Relaxed structures: Fm-3m Cu(100) on Fm-3m LaTe(100)

13 cells of Cu(100) on 4 of LaTe(100), with [05-1] along [011]; the film is strained by +0.5% and +0.5% in the plane and −0.7% along its normal. The learned potential PET-MAD placed the film on the substrate, for up to three pairs of terminations. DFT then relaxed up to 6 Å on each side of the interface, with the rest of the substrate held and the rest of the film rigid, and the same atoms of each slab alone.

The strained slab of Fm-3m Cu(100) alone (Cu91), relaxed in r2SCAN+rVV10:
91
Lattice="9.1449 0 0 0 9.1449 0 0 0 24" pbc="T T F"
Cu 5.39 0.297 6.754
Cu 8.906 0.999 6.754
Cu 3.281 1.704 6.753
Cu 6.797 2.407 6.754
Cu 1.168 3.109 6.753
Cu 4.687 3.814 6.754
Cu 8.204 4.517 6.754
Cu 2.576 5.219 6.752
Cu 6.094 5.923 6.753
Cu 0.465 6.628 6.752
Cu 3.983 7.331 6.753
Cu 7.499 8.034 6.753
Cu 1.873 8.739 6.753
Cu 7.148 0.648 8.471
Cu 1.521 1.352 8.47
Cu 5.038 2.055 8.471
Cu 8.556 2.758 8.471
Cu 2.927 3.462 8.47
Cu 6.445 4.166 8.471
Cu 0.818 4.869 8.469
Cu 4.334 5.573 8.47
Cu 7.852 6.277 8.47
Cu 2.224 6.979 8.469
Cu 5.741 7.682 8.47
Cu 0.114 8.386 8.47
Cu 3.631 9.09 8.47
Cu 5.39 0.296 10.235
Cu 8.908 1 10.235
Cu 3.28 1.703 10.235
Cu 6.797 2.407 10.236
Cu 1.17 3.111 10.235
Cu 4.686 3.814 10.235
Cu 8.205 4.518 10.235
Cu 2.576 5.221 10.235
Cu 6.093 5.924 10.235
Cu 0.466 6.628 10.235
Cu 3.983 7.331 10.235
Cu 7.501 8.035 10.235
Cu 1.873 8.738 10.235
Cu 7.149 0.649 12.002
Cu 1.522 1.352 12.002
Cu 5.039 2.055 12.002
Cu 8.556 2.759 12.002
Cu 2.929 3.462 12.002
Cu 6.446 4.166 12.002
Cu 0.818 4.869 12.002
Cu 4.335 5.573 12.002
Cu 7.853 6.276 12.002
Cu 2.225 6.98 12.002
Cu 5.742 7.683 12.002
Cu 0.115 8.386 12.002
Cu 3.632 9.09 12.002
Cu 5.39 0.297 13.742
Cu 8.908 1.001 13.742
Cu 3.28 1.704 13.742
Cu 6.797 2.408 13.742
Cu 1.169 3.111 13.742
Cu 4.687 3.815 13.742
Cu 8.204 4.518 13.742
Cu 2.576 5.222 13.742
Cu 6.094 5.925 13.742
Cu 0.466 6.628 13.742
Cu 3.983 7.332 13.742
Cu 7.501 8.035 13.742
Cu 1.873 8.739 13.742
Cu 7.147 0.647 15.509
Cu 1.519 1.351 15.509
Cu 5.036 2.054 15.509
Cu 8.553 2.757 15.509
Cu 2.926 3.461 15.509
Cu 6.443 4.164 15.509
Cu 0.816 4.868 15.509
Cu 4.333 5.571 15.509
Cu 7.85 6.275 15.509
Cu 2.222 6.978 15.509
Cu 5.74 7.682 15.509
Cu 0.112 8.385 15.509
Cu 3.629 9.088 15.509
Cu 5.388 0.294 17.214
Cu 8.905 0.998 17.214
Cu 3.278 1.701 17.214
Cu 6.795 2.405 17.214
Cu 1.167 3.108 17.214
Cu 4.685 3.812 17.214
Cu 8.202 4.515 17.214
Cu 2.574 5.219 17.214
Cu 6.091 5.922 17.214
Cu 0.464 6.626 17.214
Cu 3.981 7.329 17.214
Cu 7.498 8.033 17.214
Cu 1.871 8.736 17.214
